Relaxed structures: I-42d AgGaTe2(101) on Cmcm CaSO4(100)

2 cells of AgGaTe2(101) on 2 of CaSO4(100), with [010] along [010]; the film is strained by +2.4% and −2.2% in the plane and +0.3% along its normal. The learned potential PET-MAD placed the film on the substrate, for up to three pairs of terminations. DFT then relaxed up to 6 Å on each side of the interface, with the rest of the substrate held and the rest of the film rigid, and the same atoms of each slab alone.

The interface (16 Ag, 24 Ca, 16 Ga, 96 O, 24 S and 32 Te atoms), relaxed in r2SCAN+rVV10:
208
Lattice="6.1802 0 0 0 13.9425 0 0 0 57.6" pbc="T T F"
O 6.127 1.747 7.207
O 0.054 5.233 7.21
O 6.127 8.718 7.207
O 0.054 12.204 7.21
O 1.854 0.574 8.216
O 1.854 2.918 8.219
O 4.328 4.059 8.219
O 4.326 6.402 8.223
O 1.854 7.545 8.216
O 1.854 9.889 8.219
O 4.328 11.03 8.219
O 4.326 13.373 8.223
S 0.934 1.746 8.277
S 5.246 5.231 8.28
S 0.934 8.717 8.277
S 5.246 12.202 8.28
Ca 4.066 1.745 8.454
Ca 2.111 5.231 8.454
Ca 4.066 8.716 8.454
Ca 2.111 12.203 8.454
O 0.186 1.744 9.569
O 5.996 5.231 9.572
O 0.186 8.715 9.569
O 5.996 12.202 9.572
O 3.147 1.741 10.662
O 3.034 5.231 10.662
O 3.147 8.712 10.662
O 3.034 12.202 10.662
O 4.911 0.56 11.844
Ca 0.917 1.743 11.835
O 4.91 2.926 11.842
O 1.27 4.045 11.84
Ca 5.262 5.229 11.837
O 1.269 6.411 11.845
O 4.911 7.532 11.844
Ca 0.917 8.714 11.835
O 4.91 9.897 11.842
O 1.27 11.017 11.84
Ca 5.262 12.201 11.837
O 1.269 13.383 11.845
S 4.026 1.743 11.852
S 2.154 5.229 11.852
S 4.026 8.714 11.852
S 2.154 12.2 11.852
O 3.157 1.743 13.045
O 3.023 5.228 13.045
O 3.157 8.714 13.045
O 3.023 12.2 13.045
O 0.067 1.743 14.14
O 6.114 5.228 14.14
O 0.067 8.714 14.14
O 6.114 12.2 14.14
O 1.824 0.563 15.329
S 0.94 1.743 15.329
Ca 4.013 1.743 15.329
O 1.824 2.922 15.329
O 4.356 4.049 15.329
Ca 2.167 5.228 15.329
S 5.24 5.228 15.329
O 4.356 6.408 15.329
O 1.824 7.535 15.329
S 0.94 8.714 15.329
Ca 4.013 8.714 15.329
O 1.824 9.894 15.329
O 4.356 11.02 15.329
Ca 2.167 12.2 15.329
S 5.24 12.2 15.329
O 4.356 13.379 15.329
O 0.067 1.743 16.517
O 6.114 5.228 16.517
O 0.067 8.714 16.517
O 6.114 12.2 16.517
O 3.157 1.743 17.613
O 3.023 5.228 17.613
O 3.157 8.714 17.613
O 3.023 12.2 17.613
O 4.914 0.563 18.801
Ca 0.923 1.743 18.801
S 4.03 1.743 18.801
O 4.914 2.922 18.801
O 1.266 4.049 18.801
S 2.15 5.228 18.801
Ca 5.257 5.228 18.801
O 1.266 6.408 18.801
O 4.914 7.535 18.801
Ca 0.923 8.714 18.801
S 4.03 8.714 18.801
O 4.914 9.894 18.801
O 1.266 11.02 18.801
S 2.15 12.2 18.801
Ca 5.257 12.2 18.801
O 1.266 13.379 18.801
O 3.157 1.743 19.99
O 3.023 5.228 19.99
O 3.157 8.714 19.99
O 3.023 12.2 19.99
O 0.067 1.743 21.086
O 6.114 5.228 21.086
O 0.067 8.714 21.086
O 6.114 12.2 21.086
O 1.826 0.564 22.287
S 0.938 1.745 22.281
Ca 4.012 1.746 22.288
O 1.825 2.928 22.29
O 4.357 4.05 22.297
Ca 2.17 5.234 22.295
S 5.241 5.236 22.278
O 4.353 6.416 22.272
O 1.826 7.533 22.279
S 0.945 8.717 22.273
Ca 4.019 8.715 22.27
O 1.829 9.899 22.273
O 4.345 11.019 22.271
Ca 2.159 12.202 22.274
S 5.234 12.198 22.273
O 4.354 13.384 22.285
O 0.061 1.744 23.475
O 6.118 5.248 23.472
O 0.068 8.723 23.469
O 6.109 12.187 23.469
O 3.274 8.708 24.51
O 2.879 12.185 24.529
O 3.262 1.723 24.571
O 2.948 5.312 24.56
Ca 0.967 1.77 25.73
Ca 5.231 5.244 25.711
Ca 0.952 8.728 25.684
Ca 5.193 12.208 25.677
S 4.043 1.752 25.836
O 1.276 4.067 25.823
S 2.174 5.255 25.834
S 4.01 8.704 25.804
S 2.131 12.235 25.817
O 1.2 13.396 25.839
O 4.964 0.588 25.912
O 4.94 2.936 25.867
O 1.237 6.409 25.926
O 4.954 7.553 25.872
O 4.901 9.897 25.888
O 1.233 11.052 25.941
O 3.071 1.759 26.935
O 3.141 5.223 26.928
O 3.008 8.661 26.862
O 3.124 12.313 26.881
Te 0.694 3.47 29.151
Te 3.975 10.498 29.317
Ag 2.914 2.045 29.492
Ag 6.032 9.014 29.878
Ag 2.693 4.871 30.35
Ag 5.766 11.983 30.665
Te 4.593 0.618 30.975
Te 1.662 7.511 31.023
Ga 6.096 2.741 31.514
Ga 3.132 9.694 31.61
Te 4.624 4.82 32.289
Te 1.626 11.768 32.39
Ga 2.99 0.008 32.988
Ga 6.117 6.919 32.952
Te 1.427 2.044 33.564
Te 4.602 8.958 33.645
Ag 2.955 4.188 34.401
Ag 6.045 11.16 34.401
Te 1.343 6.319 35.104
Te 4.433 13.29 35.104
Ag 6.049 1.479 35.804
Ag 2.959 8.45 35.804
Te 4.527 3.647 36.605
Te 1.437 10.618 36.605
Ga 6.062 5.712 37.21
Ga 2.972 12.684 37.21
Te 1.539 0.85 37.911
Te 4.629 7.821 37.911
Ga 2.974 2.958 38.613
Ga 6.064 9.929 38.613
Te 1.44 5.02 39.217
Te 4.53 11.992 39.217
Ag 6.045 0.218 40.018
Ag 2.955 7.189 40.018
Te 4.433 2.348 40.721
Te 1.343 9.319 40.721
Ag 6.049 4.48 41.422
Ag 2.959 11.451 41.422
Te 4.527 6.648 42.222
Te 1.437 13.619 42.222
Ga 2.972 1.742 42.827
Ga 6.062 8.713 42.827
Te 1.539 3.85 43.529
Te 4.629 10.821 43.529
Ga 2.974 5.958 44.231
Ga 6.064 12.929 44.231
Te 4.53 1.05 44.834
Te 1.44 8.021 44.834
Ag 5.999 3.251 45.631
Ag 2.909 10.222 45.631
Te 4.394 5.374 46.363
Te 1.304 12.345 46.363
Ag 3.112 0.376 47.136
Ag 0.022 7.347 47.136
Te 1.55 2.623 47.706
Te 4.64 9.594 47.706
Ga 2.942 4.787 48.499
Ga 6.032 11.758 48.499
Ga 5.67 2.078 49.156
Ga 2.58 9.049 49.156
Te 1.437 6.747 49.449
Te 4.527 13.719 49.449
Te 4.595 4.046 50.375
Te 1.505 11.017 50.375

The strained slab of I-42d AgGaTe2(101) alone (16 Ag, 16 Ga and 32 Te atoms), relaxed in r2SCAN+rVV10:
64
Lattice="6.1802 0 0 0 13.9425 0 0 0 34.56" pbc="T T F"
Te 0.774 3.491 6.682
Te 3.863 10.461 6.682
Ag 2.83 2.025 7.356
Ag 5.917 8.993 7.356
Ag 2.618 4.908 8.073
Ag 5.709 11.877 8.073
Te 4.662 0.581 8.559
Te 1.571 7.553 8.559
Ga 6.141 2.764 9.036
Ga 3.049 9.736 9.037
Te 4.657 4.829 9.858
Te 1.567 11.801 9.858
Ga 2.983 0.01 10.518
Ga 6.072 6.981 10.518
Te 1.44 2.057 11.113
Te 4.53 9.028 11.113
Ag 2.946 4.216 11.93
Ag 6.036 11.187 11.93
Te 1.334 6.346 12.633
Te 4.424 13.318 12.633
Ag 6.04 1.507 13.334
Ag 2.95 8.478 13.334
Te 4.518 3.675 14.134
Te 1.428 10.646 14.134
Ga 6.052 5.74 14.739
Ga 2.962 12.711 14.739
Te 1.53 0.877 15.441
Te 4.62 7.849 15.441
Ga 2.964 2.985 16.143
Ga 6.054 9.956 16.143
Te 1.431 5.048 16.746
Te 4.521 12.019 16.746
Ag 6.036 0.245 17.547
Ag 2.946 7.217 17.547
Te 4.424 2.376 18.25
Te 1.334 9.347 18.25
Ag 6.04 4.508 18.951
Ag 2.95 11.479 18.951
Te 4.518 6.675 19.752
Te 1.428 13.646 19.752
Ga 2.962 1.769 20.356
Ga 6.052 8.741 20.356
Te 1.53 3.878 21.058
Te 4.62 10.849 21.058
Ga 2.964 5.986 21.76
Ga 6.054 12.957 21.76
Te 4.521 1.077 22.364
Te 1.431 8.049 22.364
Ag 5.99 3.279 23.16
Ag 2.9 10.25 23.16
Te 4.384 5.402 23.892
Te 1.294 12.373 23.892
Ag 3.103 0.404 24.665
Ag 0.013 7.375 24.665
Te 1.541 2.651 25.235
Te 4.631 9.622 25.235
Ga 2.933 4.815 26.028
Ga 6.023 11.786 26.028
Ga 5.66 2.106 26.685
Ga 2.57 9.077 26.685
Te 1.428 6.775 26.979
Te 4.518 13.746 26.979
Te 4.586 4.074 27.904
Te 1.496 11.045 27.904

The interface (16 Ag, 24 Ca, 16 Ga, 96 O, 24 S and 32 Te atoms), relaxed in r2SCAN+rVV10:
208
Lattice="6.1802 0 0 0 13.9425 0 0 0 56" pbc="T T F"
O 6.127 1.747 6.611
O 0.054 5.233 6.613
O 6.127 8.718 6.611
O 0.054 12.204 6.613
O 1.854 0.574 7.62
O 1.854 2.918 7.623
O 4.328 4.059 7.623
O 4.326 6.402 7.627
O 1.854 7.545 7.62
O 1.854 9.889 7.623
O 4.328 11.03 7.623
O 4.326 13.373 7.627
S 0.934 1.746 7.681
S 5.246 5.231 7.684
S 0.934 8.717 7.681
S 5.246 12.202 7.684
Ca 4.066 1.745 7.858
Ca 2.111 5.231 7.857
Ca 4.066 8.716 7.858
Ca 2.111 12.203 7.857
O 0.186 1.744 8.973
O 5.996 5.231 8.975
O 0.186 8.715 8.973
O 5.996 12.202 8.975
O 3.147 1.741 10.065
O 3.034 5.231 10.066
O 3.147 8.712 10.065
O 3.034 12.202 10.066
O 4.911 0.56 11.247
Ca 0.917 1.743 11.239
O 4.91 2.926 11.246
O 1.27 4.045 11.244
Ca 5.262 5.229 11.241
O 1.269 6.411 11.248
O 4.911 7.532 11.247
Ca 0.917 8.714 11.239
O 4.91 9.897 11.246
O 1.27 11.017 11.244
Ca 5.262 12.201 11.241
O 1.269 13.383 11.248
S 4.026 1.743 11.256
S 2.154 5.229 11.256
S 4.026 8.714 11.256
S 2.154 12.2 11.256
O 3.157 1.743 12.448
O 3.023 5.228 12.448
O 3.157 8.714 12.448
O 3.023 12.2 12.448
O 0.067 1.743 13.544
O 6.114 5.228 13.544
O 0.067 8.714 13.544
O 6.114 12.2 13.544
O 1.824 0.563 14.732
S 0.94 1.743 14.732
Ca 4.013 1.743 14.732
O 1.824 2.922 14.732
O 4.356 4.049 14.732
Ca 2.167 5.228 14.732
S 5.24 5.228 14.732
O 4.356 6.408 14.732
O 1.824 7.535 14.732
S 0.94 8.714 14.732
Ca 4.013 8.714 14.732
O 1.824 9.894 14.732
O 4.356 11.02 14.732
Ca 2.167 12.2 14.732
S 5.24 12.2 14.732
O 4.356 13.379 14.732
O 0.067 1.743 15.921
O 6.114 5.228 15.921
O 0.067 8.714 15.921
O 6.114 12.2 15.921
O 3.157 1.743 17.017
O 3.023 5.228 17.017
O 3.157 8.714 17.017
O 3.023 12.2 17.017
O 4.914 0.563 18.205
Ca 0.923 1.743 18.205
S 4.03 1.743 18.205
O 4.914 2.922 18.205
O 1.266 4.049 18.205
S 2.15 5.228 18.205
Ca 5.257 5.228 18.205
O 1.266 6.408 18.205
O 4.914 7.535 18.205
Ca 0.923 8.714 18.205
S 4.03 8.714 18.205
O 4.914 9.894 18.205
O 1.266 11.02 18.205
S 2.15 12.2 18.205
Ca 5.257 12.2 18.205
O 1.266 13.379 18.205
O 3.157 1.743 19.393
O 3.023 5.228 19.393
O 3.157 8.714 19.393
O 3.023 12.2 19.393
O 0.067 1.743 20.489
O 6.114 5.228 20.489
O 0.067 8.714 20.489
O 6.114 12.2 20.489
O 1.838 0.557 21.657
S 0.951 1.736 21.674
Ca 4.028 1.741 21.676
O 1.831 2.925 21.689
O 4.366 4.053 21.723
Ca 2.183 5.229 21.719
S 5.248 5.24 21.686
O 4.353 6.415 21.679
O 1.83 7.523 21.665
S 0.948 8.707 21.675
Ca 4.022 8.71 21.669
O 1.831 9.89 21.684
O 4.348 11.012 21.677
Ca 2.158 12.196 21.688
S 5.235 12.193 21.677
O 4.351 13.375 21.697
O 0.081 1.719 22.869
O 6.128 5.265 22.878
O 0.077 8.701 22.873
O 6.108 12.182 22.873
O 3.255 1.664 23.909
O 3.249 8.644 23.904
O 2.856 12.161 23.949
O 3.022 5.381 24.024
Ca 0.971 1.75 25.106
O 4.933 2.935 25.148
O 1.315 4.058 25.128
Ca 0.939 8.718 25.111
Ca 5.164 12.204 25.088
S 4.032 1.749 25.176
Ca 5.251 5.215 25.155
S 2.181 5.257 25.244
S 4.009 8.677 25.18
O 4.892 9.875 25.224
S 2.107 12.218 25.238
O 4.956 0.589 25.299
O 4.955 7.53 25.282
O 1.174 13.378 25.26
O 1.229 6.395 25.36
O 1.206 11.036 25.365
O 3.07 1.815 26.267
O 3.025 8.657 26.258
O 3.096 12.298 26.302
O 3.085 5.195 26.404
Te 0.682 3.329 28.22
Te 4.348 10.195 28.59
Ga 2.125 5.262 29.074
Te 0.918 7.575 29.102
Te 4.063 0.522 29.248
Ga 5.188 12.224 29.831
Ga 5.391 2.576 30.211
Ga 2.431 9.476 30.174
Te 3.976 4.743 30.814
Te 1.185 11.694 31.031
Ag 5.707 6.89 31.409
Ag 2.59 0.121 31.528
Te 0.726 2.001 32.283
Te 3.871 8.841 32.297
Ag 5.467 11.023 32.939
Ag 2.403 4.092 32.981
Te 0.869 6.241 33.79
Te 3.959 13.213 33.79
Ga 5.493 1.335 34.394
Ga 2.403 8.307 34.394
Te 4.06 3.444 35.096
Te 0.97 10.415 35.096
Ga 5.495 5.552 35.798
Ga 2.405 12.523 35.798
Te 0.872 0.643 36.402
Te 3.962 7.615 36.402
Ag 2.386 2.812 37.203
Ag 5.476 9.783 37.203
Te 0.774 4.942 37.906
Te 3.864 11.914 37.906
Ag 5.48 0.103 38.606
Ag 2.39 7.074 38.606
Te 3.959 2.271 39.407
Te 0.869 9.242 39.407
Ga 5.493 4.336 40.012
Ga 2.403 11.307 40.012
Te 4.06 6.445 40.713
Te 0.97 13.416 40.713
Ga 2.405 1.581 41.415
Ga 5.495 8.552 41.415
Te 0.872 3.644 42.019
Te 3.962 10.615 42.019
Ag 2.386 5.813 42.82
Ag 5.476 12.784 42.82
Te 3.864 0.972 43.523
Te 0.774 7.943 43.523
Ag 5.48 3.104 44.224
Ag 2.39 10.075 44.224
Te 3.962 5.257 45.044
Te 0.872 12.228 45.044
Ga 2.425 0.33 45.635
Ga 5.516 7.301 45.635
Te 1.002 2.476 46.303
Te 4.092 9.447 46.303
Ga 2.485 4.548 47.13
Ga 5.575 11.519 47.13
Te 1.018 6.75 47.601
Te 4.108 13.721 47.601
Ag 5.134 2.42 48.086
Ag 2.044 9.391 48.086
Ag 5.334 5.314 48.764
Ag 2.244 12.286 48.764
Te 3.306 3.839 49.498
Te 0.216 10.81 49.498

The strained slab of I-42d AgGaTe2(101) alone (16 Ag, 16 Ga and 32 Te atoms), relaxed in r2SCAN+rVV10:
64
Lattice="6.1802 0 0 0 13.9425 0 0 0 34.56" pbc="T T F"
Te 0.899 3.251 6.671
Te 3.989 10.222 6.669
Te 3.963 0.526 7.604
Te 0.873 7.498 7.604
Ga 1.986 5.19 7.902
Ga 5.076 12.16 7.902
Ga 5.451 2.492 8.547
Ga 2.362 9.463 8.546
Te 4.054 4.659 9.316
Te 0.964 11.63 9.316
Ag 5.623 6.905 9.891
Ag 2.533 13.876 9.892
Te 0.717 1.894 10.677
Te 3.807 8.865 10.677
Ag 2.337 4.016 11.385
Ag 5.427 10.987 11.385
Te 0.843 6.21 12.196
Te 3.933 13.181 12.196
Ga 5.467 1.304 12.8
Ga 2.377 8.275 12.8
Te 4.035 3.413 13.502
Te 0.944 10.384 13.502
Ga 5.469 5.521 14.204
Ga 2.379 12.492 14.204
Te 0.846 0.612 14.808
Te 3.936 7.584 14.808
Ag 2.36 2.781 15.609
Ag 5.45 9.752 15.609
Te 0.748 4.911 16.312
Te 3.839 11.882 16.312
Ag 5.455 0.072 17.012
Ag 2.364 7.043 17.012
Te 3.933 2.24 17.813
Te 0.843 9.211 17.813
Ga 5.467 4.305 18.418
Ga 2.377 11.276 18.418
Te 4.035 6.413 19.119
Te 0.944 13.385 19.119
Ga 2.379 1.55 19.821
Ga 5.469 8.521 19.821
Te 0.846 3.613 20.425
Te 3.936 10.584 20.425
Ag 2.36 5.782 21.226
Ag 5.45 12.753 21.226
Te 3.839 0.941 21.929
Te 0.748 7.912 21.929
Ag 5.455 3.072 22.63
Ag 2.364 10.044 22.63
Te 3.936 5.226 23.45
Te 0.846 12.197 23.45
Ga 2.4 0.298 24.041
Ga 5.49 7.27 24.041
Te 0.976 2.445 24.709
Te 4.066 9.416 24.709
Ga 2.459 4.517 25.536
Ga 5.549 11.488 25.536
Te 0.992 6.719 26.007
Te 4.082 13.69 26.007
Ag 5.108 2.389 26.492
Ag 2.018 9.36 26.492
Ag 5.308 5.283 27.171
Ag 2.218 12.255 27.171
Te 3.28 3.808 27.904
Te 0.19 10.779 27.904
